Relaxed structures: I4/mmm In(101) on Ibam V6Si5(010)

11 cells of In(101) on 3 of V6Si5(010), with [15-1] along [101]; the film is strained by +2.6% and −0.6% in the plane and −1.5% along its normal. The learned potential PET-MAD placed the film on the substrate, for up to three pairs of terminations. DFT then relaxed up to 6 Å on each side of the interface, with the rest of the substrate held and the rest of the film rigid, and the same atoms of each slab alone.

The interface (In55Si60V72), relaxed in r2SCAN+rVV10:
187
Lattice="4.7929 7.4382 0 -9.5859 7.4382 0 0 0 40.32" pbc="T T F"
Si -8.388 7.432 6.577
Si -5.991 7.436 6.568
Si -3.595 7.432 6.577
Si -1.199 7.436 6.568
Si 1.198 7.432 6.577
Si 3.594 7.436 6.568
Si 0.01 2.902 7.08
Si -2.409 4.533 7.08
Si 2.383 4.533 7.08
Si -4.783 10.341 7.08
Si 0.01 10.341 7.08
Si -2.409 11.972 7.08
V -2.392 1.952 7.273
V -4.801 5.478 7.275
V -0.008 5.478 7.275
V -7.185 9.39 7.273
V -2.392 9.39 7.273
V -4.801 12.916 7.275
V 0.002 0.916 8.639
V -7.188 6.521 8.642
V -2.395 6.521 8.642
V 2.398 6.521 8.642
V -4.791 8.354 8.639
V 0.002 8.354 8.639
V -1.197 3.719 9.146
V -5.99 11.157 9.146
V -1.197 11.157 9.146
V -3.594 3.721 9.154
V 1.199 3.72 9.154
V -3.594 11.159 9.154
Si -4.793 5.909 9.638
Si -0.001 5.909 9.638
Si -7.19 8.966 9.638
Si -2.397 8.966 9.638
Si 2.396 8.966 9.638
Si -4.793 13.347 9.638
Si 0.001 2.245 10.773
Si -2.395 5.193 10.775
Si 2.398 5.193 10.775
Si -4.792 9.683 10.773
Si 0.001 9.683 10.773
Si -2.395 12.631 10.775
V -8.389 7.439 11.159
V -5.99 7.439 11.159
V -3.596 7.439 11.159
V -1.197 7.439 11.159
V 1.197 7.439 11.159
V 3.596 7.439 11.159
V -2.397 2.871 11.886
V -4.793 4.567 11.886
V 0 4.567 11.886
V -7.189 10.309 11.886
V -2.397 10.309 11.886
V -4.793 12.006 11.886
V 0 1.837 13.115
V -7.189 5.601 13.115
V -2.397 5.601 13.115
V 2.397 5.601 13.115
Si -4.793 6.773 13.144
Si 0 6.773 13.144
Si -7.189 8.104 13.144
Si -2.397 8.104 13.144
Si 2.396 8.104 13.144
V -4.793 9.275 13.115
V 0 9.275 13.115
Si -4.793 14.211 13.144
Si -3.595 3.719 14.147
Si -1.198 3.719 14.147
Si 1.198 3.719 14.147
Si -5.991 11.157 14.147
Si -3.595 11.157 14.147
Si -1.198 11.157 14.147
Si 0 0.666 15.15
V -4.793 5.601 15.179
V 0 5.601 15.179
Si -7.189 6.773 15.15
Si -2.397 6.773 15.15
Si 2.397 6.773 15.15
Si -4.793 8.104 15.15
Si 0 8.104 15.15
V -7.189 9.275 15.179
V -2.396 9.275 15.179
V 2.396 9.275 15.179
V -4.793 13.039 15.179
V -0.015 2.866 16.383
V -2.412 4.558 16.421
V 2.391 4.558 16.372
V -4.787 10.319 16.375
V 0.014 10.319 16.424
V -2.38 12.013 16.389
V -8.386 7.437 17.124
V 3.592 7.42 17.127
V -5.99 7.459 17.13
V -3.579 7.448 17.17
V -1.198 7.441 17.172
V 1.183 7.433 17.168
Si -2.416 2.219 17.543
Si -4.773 5.221 17.544
Si 0.017 5.17 17.508
Si -7.2 9.7 17.497
Si -2.416 9.711 17.508
Si -4.781 12.619 17.501
Si -0.01 1.504 18.617
Si -7.18 5.94 18.638
Si 2.395 5.874 18.613
Si -4.793 9.005 18.621
Si -2.398 5.955 18.788
Si 0.007 8.918 18.807
V -1.188 3.7 19.07
V -5.993 11.159 19.107
V -1.209 11.175 19.071
V -3.595 3.72 19.206
V 1.183 3.679 19.176
V -3.584 11.197 19.18
V 0.069 6.416 19.645
V -7.2 8.354 19.581
V -2.462 8.447 19.636
V -4.786 13.973 19.587
V -4.824 6.654 19.668
V 2.443 8.222 19.669
V 0.252 1.812 20.935
V 2.268 5.401 20.923
V -4.649 9.507 20.929
V -2.661 13.056 20.97
V -2.625 5.101 21.072
V 0.232 9.799 21.109
Si -2.079 2.682 21.22
Si -0.142 4.412 21.237
Si -5.121 4.766 21.216
Si -7.069 10.342 21.228
Si -2.244 10.443 21.238
Si -4.938 11.989 21.22
In 1.031 7.43 22.201
In -3.404 7.466 22.202
In 4.096 7.056 22.285
In -6.478 7.838 22.257
In -3.646 3.784 23.465
In -1.299 5.784 23.502
In -1.083 9.061 23.53
In -0.135 2.292 23.61
In 2.034 4.599 23.565
In -4.455 10.316 23.571
In -2.233 12.633 23.687
In -5.664 7.974 25.299
In 3.152 7.432 25.37
In -1.737 3.467 25.93
In -2.669 7.278 25.858
In -4.872 4.983 25.957
In 0.492 5.765 25.976
In -2.591 10.436 25.991
In -5.746 11.712 25.983
In -3.587 13.932 26.006
In 0.531 8.956 26.078
In -8.107 9.679 26.05
In 0.169 3.896 28.57
In -2.881 5.248 28.57
In 2.783 5.924 28.57
In -5.931 6.601 28.57
In -0.267 7.277 28.57
In -8.981 7.953 28.57
In -3.317 8.629 28.57
In 2.347 9.305 28.57
In -6.367 9.982 28.57
In -0.703 10.658 28.57
In -3.753 12.01 28.57
In -0.539 2.065 31.154
In -3.589 3.417 31.154
In 2.076 4.093 31.154
In -0.974 5.446 31.154
In -4.024 6.798 31.154
In 1.64 7.474 31.154
In -7.074 8.15 31.154
In -1.41 8.827 31.154
In -4.46 10.179 31.154
In -1.846 12.208 31.154
In -4.896 13.56 31.154
In 1.374 2.281 33.837
In -1.676 3.633 33.837
In -4.726 4.985 33.837
In 0.939 5.662 33.837
In -7.776 6.338 33.837
In -2.111 7.014 33.837
In 3.553 7.69 33.837
In -5.161 8.366 33.837
In 0.503 9.042 33.837
In -2.547 10.395 33.837
In -5.597 11.747 33.837

The strained slab of I4/mmm In(101) alone (In55), relaxed in r2SCAN+rVV10:
55
Lattice="4.7929 7.4382 0 -9.5859 7.4382 0 0 0 24" pbc="T T F"
In -0.588 2.131 6.731
In -3.635 3.481 6.727
In 2.023 4.162 6.727
In -1.025 5.515 6.725
In -4.072 6.863 6.729
In 1.59 7.544 6.73
In -7.123 8.213 6.731
In -1.46 8.894 6.729
In -4.511 10.246 6.729
In -1.894 12.274 6.727
In -4.948 13.63 6.729
In 1.271 2.374 9.394
In -1.779 3.727 9.393
In -4.829 5.078 9.393
In 0.834 5.755 9.393
In -7.879 6.429 9.393
In -2.215 7.107 9.394
In 3.449 7.784 9.395
In -5.265 8.459 9.394
In 0.399 9.137 9.395
In -2.652 10.488 9.393
In -5.702 11.841 9.393
In -2.423 1.903 11.991
In 0.191 3.931 11.991
In -2.859 5.284 11.991
In 2.806 5.96 11.991
In -5.909 6.636 11.991
In -0.244 7.312 11.991
In -8.959 7.988 11.991
In -3.294 8.665 11.991
In -6.344 10.017 11.991
In -0.68 10.693 11.991
In -3.73 12.046 11.991
In -0.516 2.1 14.575
In -3.566 3.453 14.575
In 2.098 4.129 14.575
In -0.952 5.481 14.575
In -4.002 6.833 14.575
In 1.663 7.51 14.575
In -7.052 8.186 14.575
In -1.387 8.862 14.575
In -4.438 10.214 14.575
In -1.823 12.243 14.575
In -4.873 13.595 14.575
In 1.397 2.316 17.258
In -1.653 3.668 17.258
In -4.703 5.021 17.258
In 0.961 5.697 17.258
In -7.753 6.373 17.258
In -2.089 7.049 17.258
In 3.576 7.725 17.258
In -5.139 8.402 17.258
In 0.526 9.078 17.258
In -2.524 10.43 17.258
In -5.574 11.783 17.258

The interface (In55Si60V72), relaxed in r2SCAN+rVV10:
187
Lattice="4.7929 7.4382 0 -9.5859 7.4382 0 0 0 40.96" pbc="T T F"
Si -8.38 7.424 6.805
Si -3.587 7.424 6.805
Si 1.206 7.424 6.805
Si 0.21 2.88 7.257
Si -2.612 4.568 7.255
Si 2.181 4.568 7.255
Si -4.583 10.318 7.257
Si 0.21 10.318 7.257
Si -2.612 12.006 7.255
V -2.212 1.919 7.457
V -4.99 5.519 7.46
V -0.197 5.519 7.46
V -7.004 9.357 7.457
V -2.212 9.357 7.457
V -4.99 12.957 7.46
V -0.041 0.893 8.824
V -7.144 6.542 8.832
V -2.351 6.542 8.832
V 2.442 6.542 8.832
V -4.834 8.332 8.824
V -0.041 8.332 8.824
V -1.198 3.72 9.245
V -5.991 11.158 9.245
V -1.199 11.158 9.245
V -3.594 3.722 9.378
V 1.199 3.722 9.378
V -3.594 11.16 9.378
Si -4.788 5.91 9.806
Si 0.005 5.909 9.806
Si -7.196 8.967 9.804
Si -2.403 8.967 9.804
Si 2.39 8.967 9.804
Si -4.788 13.348 9.806
Si -0.016 2.245 10.944
Si -2.379 5.192 10.948
Si 2.414 5.192 10.948
Si -4.809 9.684 10.944
Si -0.016 9.684 10.944
Si -2.379 12.63 10.948
V -8.388 7.439 11.328
V -5.99 7.439 11.332
V -3.595 7.439 11.328
V -1.198 7.439 11.332
V 1.198 7.439 11.328
V 3.595 7.439 11.332
V -2.397 2.871 12.059
V -4.793 4.567 12.059
V 0 4.567 12.059
V -7.189 10.309 12.059
V -2.397 10.309 12.059
V -4.793 12.006 12.059
V 0 1.837 13.289
V -7.189 5.601 13.289
V -2.397 5.601 13.289
V 2.397 5.601 13.289
Si -4.793 6.773 13.318
Si 0 6.773 13.318
Si -7.189 8.104 13.318
Si -2.397 8.104 13.318
Si 2.396 8.104 13.318
V -4.793 9.275 13.289
V 0 9.275 13.289
Si -4.793 14.211 13.318
Si -3.595 3.719 14.321
Si -1.198 3.719 14.321
Si 1.198 3.719 14.321
Si -5.991 11.157 14.321
Si -3.595 11.157 14.321
Si -1.198 11.157 14.321
Si 0 0.666 15.324
Si -7.189 6.773 15.324
Si -2.397 6.773 15.324
Si 2.397 6.773 15.324
Si -4.793 8.104 15.324
Si 0 8.104 15.324
V -4.793 5.601 15.353
V 0 5.601 15.353
V -7.189 9.275 15.353
V -2.396 9.275 15.353
V 2.396 9.275 15.353
V -4.793 13.039 15.353
V 0.002 2.863 16.583
V -2.39 4.576 16.57
V 2.384 4.573 16.584
V -4.799 10.302 16.551
V 0.012 10.302 16.58
V -2.405 12.008 16.551
V -8.393 7.44 17.315
V -5.991 7.436 17.295
V -3.591 7.433 17.308
V -1.198 7.443 17.312
V 1.199 7.438 17.328
V 3.592 7.435 17.318
Si -2.406 2.258 17.711
Si -4.79 5.171 17.68
Si 0.014 5.188 17.718
Si -7.2 9.689 17.707
Si -2.401 9.702 17.679
Si -4.796 12.613 17.688
Si -7.162 5.886 18.774
Si -4.825 8.986 18.788
Si -0.014 8.973 18.842
Si -0.013 1.51 18.86
Si -2.37 5.917 18.851
Si 2.4 5.916 18.866
V -3.602 3.738 19.342
V -1.197 3.718 19.325
V -5.997 11.165 19.323
V -3.599 11.152 19.309
V -1.204 11.152 19.325
V 1.194 3.706 19.363
V -4.722 6.591 19.731
V -7.236 8.257 19.806
V -2.502 8.356 19.779
V -4.673 13.936 19.824
V 0.062 6.587 19.855
V 2.311 8.335 19.857
V -4.693 9.299 21.143
V -2.494 12.947 21.108
V 0.049 1.989 21.224
V 2.382 5.386 21.224
V -2.497 5.531 21.242
V 0.009 9.504 21.19
Si -4.948 4.709 21.345
Si -2.324 2.915 21.395
Si -0.122 4.602 21.39
Si -7.035 10.185 21.363
Si -2.404 10.353 21.411
Si -4.807 11.901 21.429
Si -5.887 7.325 21.749
Si 3.67 7.387 21.694
Si -1.344 7.56 21.715
In 1.17 7.451 22.677
In -8.275 7.561 22.977
In -3.638 7.474 23.377
In 1.262 3.568 23.599
In -3.753 4.059 23.626
In -5.216 10.096 23.807
In -2.603 12.08 23.765
In -1.333 1.952 23.908
In -1.103 5.613 23.959
In 3.52 5.662 23.981
In -1.084 9.325 23.975
In -8.194 6.644 26.071
In -5.181 5.022 26.26
In -5.491 8.256 26.301
In 1.051 2.365 26.399
In 0.761 5.588 26.399
In -2.54 7.044 26.388
In 3.18 7.655 26.393
In -2.162 3.672 26.453
In -2.817 10.396 26.454
In 0.269 8.87 26.573
In -5.767 11.605 26.59
In 0.039 3.743 29.083
In -3.011 5.096 29.083
In 2.653 5.772 29.083
In -6.061 6.448 29.083
In -0.397 7.124 29.083
In -9.111 7.8 29.083
In -3.447 8.476 29.083
In 2.218 9.153 29.083
In -6.497 9.829 29.083
In -0.832 10.505 29.083
In -3.882 11.857 29.083
In -0.668 1.912 31.668
In -3.718 3.264 31.668
In 1.946 3.941 31.668
In -1.104 5.293 31.668
In -4.154 6.645 31.668
In 1.51 7.322 31.668
In -7.204 7.998 31.668
In -1.54 8.674 31.668
In -4.59 10.026 31.668
In -1.976 12.055 31.668
In -5.026 13.407 31.668
In 1.245 2.128 34.35
In -1.805 3.48 34.35
In -4.855 4.833 34.35
In 0.809 5.509 34.35
In -7.905 6.185 34.35
In -2.241 6.861 34.35
In 3.423 7.537 34.35
In -5.291 8.214 34.35
In 0.373 8.89 34.35
In -2.677 10.242 34.35
In -5.727 11.595 34.35

The interface (In55Si60V72), relaxed in r2SCAN+rVV10:
187
Lattice="4.7929 7.4382 0 -9.5859 7.4382 0 0 0 40.32" pbc="T T F"
Si -0.021 2.871 6.516
Si -2.377 4.57 6.515
Si 2.416 4.57 6.515
Si -4.813 10.309 6.516
Si -0.021 10.309 6.516
Si -2.377 12.008 6.515
V -2.411 1.885 6.769
V -4.776 5.549 6.765
V 0.017 5.549 6.765
V -7.204 9.323 6.769
V -2.411 9.323 6.769
V -4.776 12.987 6.765
V -0.001 0.887 8.062
V -7.191 6.549 8.063
V -2.398 6.549 8.063
V 2.395 6.549 8.063
V -4.794 8.325 8.062
V -0.001 8.325 8.062
V -3.592 3.719 8.56
V -1.197 3.717 8.573
V 1.201 3.719 8.56
V -5.99 11.156 8.573
V -3.592 11.157 8.56
V -1.197 11.156 8.573
Si -4.793 5.923 9.072
Si 0 5.923 9.072
Si -7.191 8.952 9.074
Si -2.398 8.952 9.074
Si 2.395 8.952 9.074
Si -4.793 13.361 9.072
Si 0.004 2.24 10.197
Si -2.397 5.196 10.199
Si 2.396 5.195 10.199
Si -4.789 9.678 10.197
Si 0.004 9.678 10.197
Si -2.397 12.634 10.199
V -8.388 7.437 10.589
V -5.991 7.437 10.59
V -3.595 7.437 10.589
V -1.198 7.437 10.59
V 1.198 7.437 10.589
V 3.595 7.437 10.59
V -2.395 2.872 11.342
V -4.792 4.564 11.344
V 0.001 4.564 11.344
V -7.188 10.31 11.342
V -2.395 10.31 11.342
V -4.792 12.002 11.344
V 0 1.837 12.541
V -7.189 5.601 12.541
V -2.397 5.601 12.541
V 2.397 5.601 12.541
V -4.793 9.275 12.541
V 0 9.275 12.541
Si -4.793 6.773 12.57
Si 0 6.773 12.57
Si -7.189 8.104 12.57
Si -2.397 8.104 12.57
Si 2.396 8.104 12.57
Si -4.793 14.211 12.57
Si -3.595 3.719 13.573
Si -1.198 3.719 13.573
Si 1.198 3.719 13.573
Si -5.991 11.157 13.573
Si -3.595 11.157 13.573
Si -1.198 11.157 13.573
Si 0 0.666 14.576
V -4.793 5.601 14.605
V 0 5.601 14.605
Si -7.189 6.773 14.576
Si -2.397 6.773 14.576
Si 2.397 6.773 14.576
Si -4.793 8.104 14.576
Si 0 8.104 14.576
V -7.189 9.275 14.605
V -2.396 9.275 14.605
V 2.396 9.275 14.605
V -4.793 13.039 14.605
V 0 2.871 15.835
V -2.396 4.567 15.835
V 2.397 4.567 15.835
V -4.793 10.309 15.835
V 0 10.309 15.835
V -2.396 12.006 15.835
V -8.393 7.445 16.559
V -5.991 7.441 16.551
V -3.59 7.433 16.561
V -1.197 7.438 16.567
V 1.198 7.438 16.573
V 3.593 7.441 16.568
Si -2.404 2.255 16.959
Si -4.789 5.185 16.954
Si 0.007 5.186 16.959
Si -7.193 9.695 16.956
Si -2.397 9.69 16.954
Si -4.796 12.626 16.952
Si -7.18 5.911 18.037
Si -4.803 8.972 18.042
Si -0.001 1.52 18.099
Si -2.393 5.922 18.102
Si 2.4 5.918 18.101
Si -0.006 8.964 18.098
V -3.597 3.723 18.59
V -1.199 3.722 18.571
V 1.197 3.719 18.593
V -5.99 11.166 18.587
V -3.598 11.16 18.568
V -1.203 11.156 18.585
V 0.016 6.535 19.095
V -4.778 6.573 19.074
V -7.198 8.313 19.079
V 2.386 8.35 19.093
V -2.425 8.363 19.098
V -4.76 13.955 19.096
V -4.785 9.372 20.37
V -2.413 12.948 20.355
V 0.029 1.96 20.472
V 2.404 5.447 20.473
V -2.434 5.485 20.478
V -0.017 9.445 20.465
Si -2.338 2.899 20.648
Si -0.067 4.547 20.646
Si -4.864 4.6 20.628
Si -7.123 10.289 20.638
Si -2.429 10.409 20.686
Si -4.773 11.915 20.686
Si -5.987 7.431 21.147
Si 3.609 7.432 21.116
Si -1.209 7.452 21.121
Si 1.2 7.452 21.141
Si -8.366 7.422 21.203
Si -3.605 7.476 21.21
In -3.769 3.589 22.924
In 1.319 3.843 22.934
In -4.861 9.964 23.125
In -2.535 12.427 23.095
In -1.549 9.343 23.195
In -5.714 12.998 23.235
In -1.12 1.985 23.271
In -1.301 5.521 23.29
In -4.42 6.511 23.685
In -7.486 8.305 23.718
In 1.171 7.503 23.845
In 3.446 7.223 25.941
In -2.966 10.203 25.869
In -2.218 3.282 25.969
In 0.604 5.237 25.965
In -5.967 11.418 26.03
In -3.179 13.46 25.972
In 0.833 2.111 26.147
In -5.079 4.669 26.088
In -2.35 6.685 26.055
In -5.429 8.193 26.118
In -0.062 8.895 26.151
In -0.137 3.645 28.709
In -3.187 4.997 28.709
In 2.478 5.673 28.709
In -6.237 6.35 28.709
In -0.573 7.026 28.709
In -9.287 7.702 28.709
In -3.623 8.378 28.709
In 2.042 9.054 28.709
In -6.673 9.731 28.709
In -1.008 10.407 28.709
In -4.058 11.759 28.709
In -0.844 1.814 31.293
In -3.894 3.166 31.293
In 1.77 3.842 31.293
In -1.28 5.195 31.293
In -4.33 6.547 31.293
In 1.334 7.223 31.293
In -7.38 7.9 31.293
In -1.716 8.576 31.293
In -4.766 9.928 31.293
In -2.151 11.957 31.293
In -5.201 13.309 31.293
In 1.069 2.03 33.976
In -1.981 3.382 33.976
In -5.031 4.734 33.976
In 0.633 5.411 33.976
In -2.417 6.763 33.976
In 3.247 7.439 33.976
In -5.467 8.115 33.976
In 0.197 8.792 33.976
In -2.853 10.144 33.976
In -5.903 11.496 33.976
In -3.288 13.525 33.976
